Relaxed structures from a DFT study of Al(Me-amd)(CH3)2 adsorbed on Al/Sc-terminated Al3Sc(111)

They can include metastable forms and reference structures, such as a clean host or a free molecule. Learned potentials proposed many of the starting structures, and made any amorphous part.

A slab (Al49C6H15N2Sc16), relaxed in rev-vdW-DF2 with the first 32 atoms held:
88
Lattice="11.5808 0 0 -5.7904 10.0292 0 0 0 25" pbc="T T F"
Sc 0 0 6
Al 2.895 0 6
Sc 5.79 0 6
Al 8.686 0 6
Al -1.448 2.507 6
Al 1.448 2.507 6
Al 4.343 2.507 6
Al 7.238 2.507 6
Sc -2.895 5.015 6
Al 0 5.015 6
Sc 2.895 5.015 6
Al 5.79 5.015 6
Al -4.343 7.522 6
Al -1.448 7.522 6
Al 1.448 7.522 6
Al 4.343 7.522 6
Al 1.448 0.836 8.364
Al 4.343 0.836 8.364
Al 7.238 0.836 8.364
Al 10.133 0.836 8.364
Sc 0 3.343 8.364
Al 2.895 3.343 8.364
Sc 5.79 3.343 8.364
Al 8.686 3.343 8.364
Al -1.448 5.85 8.364
Al 1.448 5.85 8.364
Al 4.343 5.85 8.364
Al 7.238 5.85 8.364
Sc -2.895 8.358 8.364
Al 0 8.358 8.364
Sc 2.895 8.358 8.364
Al 5.79 8.358 8.364
Sc 2.882 1.681 10.699
Al 4.351 4.163 10.739
Sc 0.004 6.683 10.697
Sc 5.79 6.681 10.727
Al -0.01 1.709 10.751
Al 5.77 1.678 10.792
Sc 8.664 1.679 10.788
Al -1.449 4.183 10.754
Al 1.403 4.162 10.767
Al 7.211 4.173 10.78
Al -2.891 6.722 10.76
Al 2.898 6.728 10.771
Al -4.32 9.178 10.757
Al -1.462 9.189 10.778
Al 1.444 9.188 10.787
Al 4.312 9.177 10.758
Sc 0 0.009 13.045
Sc 2.907 5.016 13.04
Al -1.351 2.586 13.138
Al 4.35 2.552 13.136
Sc -2.884 5.043 13.13
Al -1.469 7.54 13.126
Al 2.912 9.904 13.144
Al 0.044 5.004 13.199
Al 5.802 4.988 13.153
Al 1.465 7.505 13.249
Al -4.316 7.581 13.22
Al -2.938 10.018 13.161
Sc 5.784 0.012 13.256
Al 1.456 2.518 13.275
Al 4.352 7.512 13.265
Al 7.34 2.459 13.441
H -1.999 5.397 15.309
N 5.768 0.561 15.496
N 7.336 2.319 15.521
Al 6.99 4.351 15.512
H 9.434 2.625 15.646
H -1.327 8.943 15.593
H 8.915 0.954 15.997
C -2.858 5.232 15.998
C 8.661 2.018 16.141
C 6.387 1.482 16.166
C -0.954 9.739 16.251
H -3.127 6.233 16.375
H 5.168 5.859 16.494
H 3.966 0.285 16.61
H 4.603 4.183 16.564
C 5.485 4.826 16.713
H -2.415 4.666 16.836
H -0.455 9.267 17.113
H 8.677 2.252 17.218
C 6.158 1.691 17.64
H 5.086 1.854 17.835
H 5.763 4.787 17.78
H 6.707 2.559 18.016
H 6.459 0.803 18.219

A slab (Al49C6H15N2Sc16), relaxed in rev-vdW-DF2 with the first 32 atoms held:
88
Lattice="11.5808 0 0 -5.7904 10.0292 0 0 0 25" pbc="T T F"
Sc 0 0 6
Al 2.895 0 6
Sc 5.79 0 6
Al 8.686 0 6
Al -1.448 2.507 6
Al 1.448 2.507 6
Al 4.343 2.507 6
Al 7.238 2.507 6
Sc -2.895 5.015 6
Al 0 5.015 6
Sc 2.895 5.015 6
Al 5.79 5.015 6
Al -4.343 7.522 6
Al -1.448 7.522 6
Al 1.448 7.522 6
Al 4.343 7.522 6
Al 1.448 0.836 8.364
Al 4.343 0.836 8.364
Al 7.238 0.836 8.364
Al 10.133 0.836 8.364
Sc 0 3.343 8.364
Al 2.895 3.343 8.364
Sc 5.79 3.343 8.364
Al 8.686 3.343 8.364
Al -1.448 5.85 8.364
Al 1.448 5.85 8.364
Al 4.343 5.85 8.364
Al 7.238 5.85 8.364
Sc -2.895 8.358 8.364
Al 0 8.358 8.364
Sc 2.895 8.358 8.364
Al 5.79 8.358 8.364
Sc 2.899 1.679 10.711
Al -1.424 4.17 10.732
Al -2.884 6.71 10.732
Sc 0.004 6.686 10.715
Al 2.884 6.681 10.71
Al -0.006 1.652 10.756
Al 5.784 1.678 10.774
Sc 8.674 1.67 10.757
Al 1.4 4.143 10.757
Al 4.381 4.164 10.763
Al 7.202 4.169 10.751
Sc 5.781 6.698 10.754
Al -4.34 9.195 10.77
Al -1.49 9.179 10.784
Al 1.433 9.19 10.765
Al 4.284 9.162 10.868
Sc -2.887 5.018 13.026
Sc 2.888 4.996 13.016
Al -1.342 2.624 13.08
Al -4.183 7.509 13.083
Al 1.462 7.512 13.088
Al 1.461 2.542 13.205
Al 7.145 2.596 13.164
Al 5.765 5.019 13.249
Al -1.455 7.493 13.202
Al -2.882 9.996 13.195
Sc -0.008 10.012 13.18
Sc 5.787 9.979 13.209
Al 8.701 0.205 13.325
Al 4.334 2.533 13.259
Al 0.008 5.011 13.258
Al 4.235 7.472 13.288
N 4.831 8.515 14.807
C 4.397 9.858 15.053
N 8.757 0.055 15.369
H 5.187 0.477 15.361
H 0.634 0.537 15.455
Al 1.602 8.709 15.504
H 5.608 6.741 15.647
H 8.997 2.165 15.684
C 11.191 0.596 15.899
C 5.471 7.796 15.932
C -0.087 9.71 15.947
H -0.618 1.66 16.006
C 8.504 1.287 16.139
H 7.429 1.501 16.143
H -0.851 8.942 16.149
H 6.464 8.2 16.19
H 2.761 6.558 16.428
C 1.925 7.201 16.74
H 1.026 6.565 16.79
H 4.827 7.819 16.827
H 5.914 0.188 16.906
H 11.296 0.153 16.907
H 8.854 1.188 17.181
H 2.135 7.56 17.764

A slab (Al49C6H15N2Sc16), relaxed in rev-vdW-DF2 with the first 32 atoms held:
88
Lattice="11.5808 0 0 -5.7904 10.0292 0 0 0 25" pbc="T T F"
Sc 0 0 6
Al 2.895 0 6
Sc 5.79 0 6
Al 8.686 0 6
Al -1.448 2.507 6
Al 1.448 2.507 6
Al 4.343 2.507 6
Al 7.238 2.507 6
Sc -2.895 5.015 6
Al 0 5.015 6
Sc 2.895 5.015 6
Al 5.79 5.015 6
Al -4.343 7.522 6
Al -1.448 7.522 6
Al 1.448 7.522 6
Al 4.343 7.522 6
Al 1.448 0.836 8.364
Al 4.343 0.836 8.364
Al 7.238 0.836 8.364
Al 10.133 0.836 8.364
Sc 0 3.343 8.364
Al 2.895 3.343 8.364
Sc 5.79 3.343 8.364
Al 8.686 3.343 8.364
Al -1.448 5.85 8.364
Al 1.448 5.85 8.364
Al 4.343 5.85 8.364
Al 7.238 5.85 8.364
Sc -2.895 8.358 8.364
Al 0 8.358 8.364
Sc 2.895 8.358 8.364
Al 5.79 8.358 8.364
Al -0.002 1.705 10.748
Sc 8.68 1.676 10.723
Al 4.361 4.175 10.745
Sc -0.003 6.674 10.702
Sc 5.786 6.696 10.722
Al -4.34 9.179 10.734
Sc 2.896 1.643 10.805
Al 5.792 1.696 10.793
Al -1.427 4.16 10.764
Al 1.419 4.153 10.761
Al 7.203 4.176 10.758
Al -2.896 6.726 10.765
Al 2.889 6.726 10.759
Al -1.45 9.176 10.789
Al 1.448 9.187 10.765
Al 4.295 9.177 10.752
Sc 11.564 0.013 13.009
Sc -2.901 5.027 13.046
Sc 2.892 5.028 13.046
Al 4.388 2.581 13.149
Sc 5.79 0.021 13.204
Al -1.44 2.539 13.243
Al 1.374 2.549 13.205
Al 7.257 2.54 13.221
Al 5.792 5.025 13.23
Al -1.466 7.512 13.168
Al 1.483 7.519 13.16
Al -4.331 7.57 13.206
Al 2.918 9.992 13.171
Al -0.016 5.008 13.261
Al 4.324 7.535 13.261
Al -2.918 10.023 13.468
N 3.046 0.034 15.465
H 1.053 0.668 15.55
Al 5.779 1.94 15.598
N -0.414 9.953 15.577
H 1.631 9.471 15.717
H 3.279 2.796 16.053
C -1.655 9.757 16.144
C 1.764 0.108 16.182
H 0.55 8.134 16.16
C 0.697 9.224 16.238
H 8.346 1.674 16.271
H -4.453 9.14 16.378
C 4.28 2.903 16.496
H 4.522 3.979 16.507
C 7.456 2.203 16.644
H 7.696 3.28 16.653
H 1.854 0.668 17.125
H 0.823 9.503 17.296
H -1.28 8.177 17.534
C -1.728 9.183 17.533
H 4.226 2.576 17.553
H 7.292 1.902 17.696
H -2.754 9.093 17.896
H -1.152 9.793 18.245

A slab (Al49C6H15N2Sc16), relaxed in rev-vdW-DF2 with the first 32 atoms held:
88
Lattice="11.5808 0 0 -5.7904 10.0292 0 0 0 25" pbc="T T F"
Sc 0 0 6
Al 2.895 0 6
Sc 5.79 0 6
Al 8.686 0 6
Al -1.448 2.507 6
Al 1.448 2.507 6
Al 4.343 2.507 6
Al 7.238 2.507 6
Sc -2.895 5.015 6
Al 0 5.015 6
Sc 2.895 5.015 6
Al 5.79 5.015 6
Al -4.343 7.522 6
Al -1.448 7.522 6
Al 1.448 7.522 6
Al 4.343 7.522 6
Al 1.448 0.836 8.364
Al 4.343 0.836 8.364
Al 7.238 0.836 8.364
Al 10.133 0.836 8.364
Sc 0 3.343 8.364
Al 2.895 3.343 8.364
Sc 5.79 3.343 8.364
Al 8.686 3.343 8.364
Al -1.448 5.85 8.364
Al 1.448 5.85 8.364
Al 4.343 5.85 8.364
Al 7.238 5.85 8.364
Sc -2.895 8.358 8.364
Al 0 8.358 8.364
Sc 2.895 8.358 8.364
Al 5.79 8.358 8.364
Sc 2.9 1.676 10.709
Sc 8.676 1.681 10.706
Al -1.431 4.173 10.749
Al 4.367 4.169 10.745
Sc -0.005 6.687 10.717
Al 2.876 6.71 10.741
Al 1.46 9.181 10.745
Al -0.005 1.694 10.794
Al 5.79 1.708 10.766
Al 1.405 4.153 10.752
Al 7.206 4.171 10.767
Al -2.903 6.726 10.766
Sc 5.765 6.706 10.805
Al -4.345 9.201 10.776
Al -1.484 9.175 10.766
Al 4.32 9.207 10.799
Sc 2.897 4.995 13.006
Sc 0.017 10.021 13.042
Sc -2.881 4.999 13.058
Al -1.426 2.517 13.23
Al 1.447 2.544 13.181
Al 7.239 2.501 13.238
Al 5.788 4.941 13.219
Al -0.001 4.976 13.236
Al -4.233 7.529 13.166
Al 1.488 7.513 13.19
Sc -5.773 10.02 13.22
Al -2.839 9.989 13.169
Al 2.896 10.017 13.151
Al 4.368 2.502 13.255
Al -1.425 7.515 13.275
Al 4.3 7.511 13.483
N 4.613 7.546 15.462
Al 9.868 0.761 15.618
H 3.094 6.121 15.625
N 5.749 9.583 15.586
H 1.229 1.224 15.762
C 5.424 8.356 16.117
H 2.24 8.918 16.13
H -3.765 9.71 16.131
C 1.089 0.25 16.249
C 3.993 6.429 16.187
H -0.384 2.995 16.259
H 4.663 5.557 16.265
H 7.536 0.516 16.641
C -1.236 2.41 16.635
H 9.467 3.079 16.635
C 2.604 9.853 16.58
H 3.652 6.73 17.189
H 0.902 0.438 17.319
H -4.486 8.051 17.419
C 5.999 7.97 17.454
H 2.915 9.641 17.621
H -1.035 2.146 17.69
H 5.745 6.946 17.735
H 5.65 8.653 18.245
